Relaxed point defects in AlP (P63mc)

Each is one defect in a periodic cell, named by the atoms that it adds and removes. Nearby atoms may have rearranged, and its site needn't be the most stable one. Unless it was free, the lattice is the bulk crystal's, which may come from another functional.

Mg in place of one Al atom (Al23MgP24, charge +1), loosely relaxed in r2SCAN:
48
Lattice="7.7354 0 -6.3508 -3.8677 6.699 -6.3508 3.8677 6.699 6.3508" pbc="T T T"
Al 1.938 7.794 -9.476
Al 5.778 7.784 -9.44
P 3.888 4.477 -7.148
P 1.855 7.835 -7.11
P 5.75 7.845 -7.075
Al 3.744 2.333 -6.251
Al 1.927 5.594 -6.348
Al 5.786 5.636 -6.32
Al 7.763 8.809 -6.293
Al 3.844 9.017 -6.338
Al 5.945 12.218 -6.313
Mg 7.787 2.728 -6.034
P -1.951 5.6 -3.999
P 1.966 5.58 -3.998
P 3.884 8.946 -3.963
P 3.848 2.183 -3.915
P 5.814 5.562 -3.949
P -0.034 8.878 -3.941
P 7.811 8.879 -3.906
P 5.844 12.277 -3.948
P 7.728 2.257 -3.693
Al 0.001 4.519 -3.235
Al 3.874 4.454 -3.191
Al 1.958 7.801 -3.196
Al 5.825 7.806 -3.201
Al -0.017 11.118 -3.17
Al 7.772 11.134 -3.18
Al 3.877 11.187 -3.204
Al 7.749 4.504 -3.081
P 1.243 0.924 -0.947
P -0.018 4.766 -0.919
P 10.405 7.616 -0.938
P 3.838 4.455 -0.816
P 1.994 7.839 -0.825
P 5.824 7.812 -0.82
P -0.005 10.965 -0.799
P 3.839 11.265 -0.837
P 7.763 4.582 -0.729
Al 3.888 9.024 -0.087
Al 1.942 5.642 -0.031
Al 5.781 5.589 0.015
Al 1.816 12.202 -0.014
Al 3.886 2.31 0.09
P 1.942 5.542 2.348
P 3.881 9.011 2.259
P 5.77 5.543 2.363
Al 2.077 7.77 3.101
Al 5.68 7.775 3.085

Mg in place of one Al atom (Al47MgP48, charge -1), relaxed in r2SCAN:
96
Lattice="0 0 12.7017 11.6031 6.699 0 0 13.3981 0" pbc="T T T"
Al 3.869 8.931 0.001
Al 7.735 15.632 -0.001
P 1.926 5.582 2.373
P 5.802 5.584 2.377
P 9.667 5.588 2.376
P 0 8.929 2.376
P 3.867 8.931 2.382
P 7.738 8.927 2.372
P 1.936 12.286 2.373
P 5.799 12.281 2.376
P 9.674 12.281 2.375
P 3.863 15.626 2.376
P 7.734 15.631 2.38
P -0.001 2.233 2.477
Al 1.918 1.122 3.195
Al 3.861 4.464 3.16
Al 7.738 4.468 3.17
Al 1.931 7.808 3.17
Al 5.805 7.818 3.17
Al 9.679 7.823 3.194
Al 11.601 11.149 3.196
Al -0.001 11.167 3.161
Al 3.86 11.167 3.17
Al 7.736 11.162 3.161
Al 5.795 14.516 3.17
Al 9.666 14.51 3.17
P 3.868 4.465 5.545
P -0.001 11.165 5.545
P 7.736 11.166 5.545
P 7.732 4.466 5.551
P 1.934 7.819 5.552
P 5.798 7.813 5.552
P 9.658 7.808 5.576
P 3.871 11.163 5.552
P 11.602 11.179 5.577
P 1.946 14.508 5.576
P 5.802 14.512 5.552
P 9.67 14.518 5.551
Al 0.001 8.935 6.35
Al 3.869 8.932 6.349
Al 5.805 12.28 6.35
Al 7.736 15.631 6.345
Al 0.001 2.233 6.361
Al 1.939 5.587 6.351
Al 5.8 5.581 6.35
Al 7.731 8.934 6.351
Al 1.937 12.276 6.351
Al 9.666 12.287 6.355
Al 3.874 15.633 6.355
Al 9.669 18.975 6.355
P -0.001 2.233 8.742
P 3.878 2.24 8.726
P 1.944 5.589 8.721
P 5.804 5.584 8.731
P -0.001 8.928 8.73
P 3.867 8.932 8.727
P 7.723 8.94 8.721
P 1.933 12.268 8.721
P 5.797 12.284 8.73
P 9.656 12.288 8.726
P 7.734 15.632 8.722
P 9.67 18.968 8.726
Al 3.866 4.468 9.532
Al 1.934 7.815 9.531
Al 5.798 7.818 9.53
Al 9.649 7.806 9.525
Al -0.001 11.161 9.533
Al 3.864 11.162 9.531
Al 7.73 11.166 9.532
Al 11.601 11.184 9.526
Al 1.948 14.503 9.525
Al 5.802 14.517 9.53
Al 9.663 14.516 9.531
Al 7.735 17.86 9.53
P 3.86 4.46 11.908
P 1.941 7.84 11.907
P 5.777 7.809 11.907
P 9.573 7.759 11.86
P 3.887 11.144 11.908
P 0.001 11.174 11.909
P 7.744 11.163 11.909
P 11.602 11.276 11.861
P 2.03 14.458 11.86
P 5.826 14.508 11.906
P 9.661 14.541 11.907
P 7.718 17.847 11.906
Mg 0 2.233 12.685
Al 1.92 5.602 12.683
Al 5.794 5.577 12.694
Al 9.646 5.585 12.685
Al 0.001 8.942 12.694
Al 7.727 8.911 12.682
Al 1.961 12.284 12.683
Al 5.812 12.277 12.694
Al 9.685 12.304 12.685
Al 3.878 15.607 12.686
